Relaxed surfaces of ZrNb3O6 (R-3)

Miller indices refer to the conventional cell with roughly a = 8.2 Å, c = 14.6 Å. A slab's termination, or an adsorbate's site, needn't be the most stable one. Unless it was free, the lattice is the bulk crystal's, which may come from another functional.

A (10-11) slab (12 Nb, 24 O and 4 Zr atoms), relaxed in r2SCAN:
40
Lattice="6.7716 0 0 -1.8324 6.5189 0 0 0 26.5935" pbc="T T F"
O 3.839 1.898 7.541
O 4.045 6.172 7.92
Nb 5.624 1.694 8.287
O -0.9 3.711 8.524
Zr -0.832 5.703 8.575
O 0.927 1.331 8.907
O 1.125 6.05 8.967
Nb 3.129 1.618 9.331
Nb 2.995 5.966 9.752
O 3.05 3.668 9.899
O 5.076 5.637 10.392
Nb 5.055 3.32 10.476
Nb 0.033 1.224 10.844
O 0.18 3.257 11.219
O 2.233 1.465 11.364
O 2.25 5.576 11.674
Nb 4.225 1.07 11.924
Zr 2.07 3.569 11.871
O 4.163 3.142 12.368
O 6.166 0.836 12.726
O 1.879 3.329 13.868
O 3.883 1.023 14.226
Zr 5.975 0.596 14.722
Nb 3.821 3.095 14.669
O 3.963 5.108 14.919
O 5.813 2.7 15.229
O 1.094 0.908 15.374
Nb 1.241 2.941 15.75
Nb 2.991 0.845 16.117
O 1.137 5.047 16.202
O 4.996 0.497 16.694
Nb 3.218 4.718 16.841
Nb 4.917 2.547 17.263
O 5.088 4.634 17.627
O 0.348 2.834 17.686
Zr 0.274 4.981 18.019
O 2.174 0.454 18.07
Nb 2.422 2.471 18.306
O 2.168 4.512 18.674
O 4.207 2.267 19.053

A (3-1-21) slab (24 Nb, 48 O and 8 Zr atoms), relaxed in r2SCAN:
80
Lattice="6.7716 0 0 1.2743 15.7697 0 0 0 28.1282" pbc="T T F"
O 6.921 13.126 7.562
O 2.136 15.221 7.888
Nb 1.973 13.311 8.287
O 2.23 11.2 8.766
O 4.037 13.149 9.053
O 6.124 15.7 9.167
Nb 6.237 13.554 9.288
Zr 4.082 11.031 9.557
Nb 1.386 15.571 9.62
O 6.051 11.509 9.796
O 2.005 7.104 10.176
O 1.968 0.093 10.445
O 4.034 9.181 10.351
Nb 1.157 11.745 10.521
Nb 3.11 13.784 10.848
Zr 3.892 0.369 10.906
Nb 3.788 7.244 10.939
O 3.219 11.68 11.265
O 5.303 14.206 11.344
O 4.039 5.21 11.433
O 5.976 0.41 11.55
O 1.209 9.669 11.615
O 5.858 7.144 11.666
Nb 1.29 7.584 11.923
Nb 7.367 14.083 11.931
Zr 5.929 5.064 12.244
Nb 3.215 9.601 12.282
O 1.117 5.52 12.453
O 7.188 12.141 12.466
O 2.502 14.194 12.748
O 3.729 1.242 12.755
O 5.827 3.204 12.987
O 5.107 9.843 13.016
Nb 2.993 5.779 13.177
Nb 4.966 7.838 13.486
Zr 7.006 10.395 13.451
Nb 5.661 1.271 13.6
O 5.056 5.719 13.926
O 7.162 8.259 13.85
O 6.997 14.973 14.05
O 2.323 10.204 14.078
O 2.99 3.688 14.202
O 0.884 1.148 14.278
Nb 2.385 8.136 14.529
Nb 3.08 1.569 14.642
Zr 2.314 14.781 14.678
Nb 5.053 3.628 14.951
O 2.219 6.204 15.141
O 4.214 15.334 15.113
O 4.316 8.165 15.373
O 6.818 10.983 15.38
O 6.929 3.887 15.676
O 2.132 13.036 15.663
Nb 6.105 15.576 15.847
Zr 2.117 4.343 15.884
Nb 6.756 1.823 16.205
Nb 1.953 11.093 16.198
O 2.188 2.263 16.462
O 1.34 15.507 16.513
O 2.069 8.997 16.578
O 4.007 4.197 16.695
O 4.018 10.971 16.784
O 6.101 13.497 16.864
Nb 4.258 2.163 17.19
Zr 4.154 9.038 17.222
Nb 6.211 11.392 17.28
Nb 1.391 13.432 17.608
O 6.078 9.314 17.683
O 4.012 0.226 17.777
O 6.041 2.303 17.952
O 3.27 13.668 18.332
Nb 1.162 9.605 18.508
Zr 5.239 14.146 18.572
Nb 3.083 11.623 18.84
O 3.196 9.477 18.962
O 5.283 12.027 19.075
O 7.09 13.977 19.363
Nb 7.347 11.865 19.841
O 7.185 9.955 20.24
O 2.399 12.051 20.566

A (21-31) slab (24 Nb, 48 O and 8 Zr atoms), relaxed in r2SCAN:
80
Lattice="6.7716 0 0 -1.2743 15.7697 0 0 0 28.5176" pbc="T T F"
O 2.678 3.614 7.586
O 0.702 5.592 8.38
O -0.098 2.555 8.453
Nb 1.935 2.423 8.901
Nb 2.522 5.052 8.898
O 3.797 1.762 9.457
Nb 0.021 4.329 9.641
O 4.592 4.806 9.635
Zr 5.718 1.274 9.726
O -0.478 13.454 10.225
O 1.025 0.926 10.261
O 2.788 6.641 10.393
Nb 3.664 3.34 10.856
O 4.243 15.385 10.911
O 5.855 2.733 11.077
O -0.156 5.845 11.124
O 3.563 12.383 11.104
Zr 4.643 6.343 11.156
Nb -0.573 14.884 11.547
Nb 1.719 5.266 11.622
Nb 5.6 12.251 11.574
Nb 1.145 2.539 11.652
O 0.689 11.611 12.13
O 3.064 2.037 12.291
O 3.781 4.933 12.296
Nb 3.645 14.108 12.349
O 1.418 14.666 12.274
Zr 2.597 11.111 12.377
O 4.556 7.591 12.744
O 4.69 10.762 12.896
O 0.787 0.748 13.043
O 0.976 3.949 13.104
O 2.439 9.429 13.516
Nb 0.542 13.232 13.548
O 1.795 6.515 13.612
Zr 2.851 0.595 13.686
O 2.765 12.6 13.713
O 3.462 15.614 13.787
Nb 3.793 6.229 14.245
Nb 4.344 8.971 14.197
Nb 4.818 12.363 14.321
Nb 5.369 15.105 14.273
O 5.7 5.72 14.73
Zr 0.814 4.969 14.832
O -0.375 8.735 14.805
O 0.595 14.819 14.906
Nb 1.849 8.102 14.969
O -0.049 11.905 15.002
O 2.689 1.615 15.413
O 2.877 4.816 15.475
O 4.472 10.572 15.622
O 4.606 13.743 15.773
Zr -0.206 10.223 16.141
O 6.656 0.632 16.221
O 0.601 3.528 16.227
O 0.973 6.668 16.244
Nb 5.517 7.226 16.169
O 1.701 9.723 16.388
Nb 1.945 0.298 16.895
Nb 2.519 3.026 16.865
Nb 3.562 9.083 16.943
Nb 2.963 6.45 16.971
O 4.582 2.832 17.441
O 5.599 8.951 17.414
Zr 4.519 14.991 17.361
O 2.547 15.489 17.393
O 4.919 5.949 17.607
Nb 0.001 2.225 17.662
O -0.397 14.693 18.124
O 2.64 4.638 18.257
O 2.868 7.88 18.293
Zr 4.718 4.291 18.792
O 5.845 0.758 18.883
Nb 3.644 1.235 18.876
O -0.132 3.802 19.061
Nb 1.142 0.513 19.62
Nb 1.73 3.141 19.617
O 3.763 3.01 20.065
O 1.689 15.742 20.138
O 0.987 1.95 20.931
